Relaxed structures: Ge/Si0.28125Ge0.71875 on Si0.125Ge0.875(001)

Each layer is strained to the substrate's lattice, and an alloy is one quasirandom cell.

Bulk Si0.28125Ge0.71875, strained in its (001) plane (23 Ge and 9 Si atoms), relaxed in r2SCAN+rVV10:
32
Lattice="7.9521 0 0 0 7.9521 0 0 0 11.1077" pbc="T T T"
Ge 0.01 3.999 0.672
Si 3.967 4.003 0.68
Si 0.004 7.93 0.722
Ge 3.973 7.925 0.728
Si 1.96 0.013 2.076
Ge 2.011 3.96 2.077
Ge 5.942 3.989 2.054
Si 5.992 7.941 2.056
Si 1.987 1.96 3.426
Ge 5.965 1.957 3.43
Ge 1.961 5.991 3.458
Ge 5.992 5.997 3.465
Ge 0.03 1.979 4.824
Ge 3.945 1.969 4.824
Si 0.005 5.972 4.847
Ge 3.971 5.98 4.847
Ge 0.005 4.003 6.211
Ge 3.971 3.976 6.235
Ge 0.031 7.923 6.248
Ge 3.945 7.951 6.272
Ge 1.979 3.99 7.648
Ge 5.973 3.986 7.641
Ge 5.964 7.942 7.644
Si 1.987 7.939 7.65
Ge 1.983 1.958 9.013
Ge 5.969 1.985 9.036
Ge 1.988 5.996 9.067
Ge 5.964 5.968 9.09
Ge 0.004 1.951 10.442
Ge 3.971 2.004 10.44
Si 0.008 6 10.448
Si 3.967 5.951 10.448

A superlattice of the two layers (81 Ge and 15 Si atoms), relaxed in r2SCAN:
96
Lattice="7.9521 0 0 0 7.9521 0 0 0 33.688" pbc="T T T"
Ge 3.972 0.008 0.726
Ge 0.005 3.995 0.677
Ge 3.971 3.966 0.691
Ge 0.004 7.931 0.686
Ge 5.973 0.004 2.12
Ge 1.985 3.978 2.115
Ge 5.968 3.97 2.104
Ge 1.979 7.949 2.13
Ge 1.98 1.991 3.539
Ge 5.972 1.991 3.538
Ge 1.987 5.96 3.544
Ge 5.965 5.96 3.53
Ge 0 1.991 4.966
Ge 3.976 1.989 4.953
Ge 3.979 5.962 4.958
Ge 7.949 5.961 4.96
Ge 3.977 0.001 6.376
Ge 3.977 3.975 6.379
Ge 7.951 3.977 6.384
Ge 7.951 7.951 6.381
Ge 1.989 0 7.801
Ge 5.963 0.001 7.802
Ge 1.988 3.976 7.801
Ge 5.963 3.976 7.803
Ge 1.988 1.989 9.223
Ge 5.964 1.989 9.224
Ge 1.989 5.963 9.222
Ge 5.963 5.963 9.223
Ge -0.001 1.988 10.645
Ge 3.976 1.992 10.645
Ge 0 5.965 10.644
Ge 3.976 5.96 10.644
Ge -0.001 0 12.068
Ge 3.977 -0.001 12.055
Ge 3.977 3.977 12.075
Ge 7.951 3.977 12.066
Ge 1.996 0.001 13.479
Ge 1.982 3.976 13.492
Ge 5.969 3.979 13.495
Ge 5.956 7.95 13.482
Ge 1.991 1.982 14.906
Ge 5.961 1.981 14.904
Ge 1.988 5.971 14.904
Ge 5.963 5.971 14.915
Ge 3.977 2.007 16.335
Ge 7.951 1.951 16.32
Ge 3.97 5.946 16.334
Ge 0.006 6.002 16.333
Si 0.004 0.007 17.739
Ge 0.003 3.97 17.695
Si 3.973 3.977 17.707
Ge 3.972 0 17.751
Si 1.957 0.024 19.096
Ge 2.01 3.95 19.095
Ge 5.942 3.98 19.083
Si 5.994 7.95 19.074
Si 1.986 1.96 20.456
Ge 5.965 1.954 20.464
Ge 1.959 5.991 20.469
Ge 5.993 6 20.48
Ge 0.032 1.977 21.855
Ge 3.944 1.968 21.854
Si 0.006 5.973 21.865
Ge 3.97 5.981 21.864
Ge 0.005 4.006 23.236
Ge 3.971 3.978 23.259
Ge 0.033 7.92 23.275
Ge 3.944 7.947 23.298
Ge 1.979 3.992 24.674
Ge 5.973 3.988 24.668
Si 1.988 7.937 24.677
Ge 5.964 7.941 24.671
Ge 1.984 1.957 26.039
Ge 5.969 1.985 26.064
Ge 1.988 5.997 26.096
Ge 5.964 5.969 26.121
Ge 0.006 1.95 27.471
Ge 3.971 2.004 27.47
Si 0.01 6.002 27.477
Si 3.966 5.953 27.478
Ge 0.013 4.001 28.809
Si 3.965 4.005 28.815
Si 0.004 7.928 28.861
Ge 3.972 7.924 28.869
Si 1.959 0.011 30.219
Ge 2.013 3.963 30.219
Ge 5.942 3.992 30.184
Si 5.994 7.939 30.196
Si 1.987 1.959 31.564
Ge 5.965 1.962 31.558
Ge 1.961 5.993 31.61
Ge 5.992 5.992 31.605
Ge 0.027 1.985 32.956
Ge 3.949 1.97 32.957
Si 0 5.966 32.996
Ge 3.977 5.98 32.999
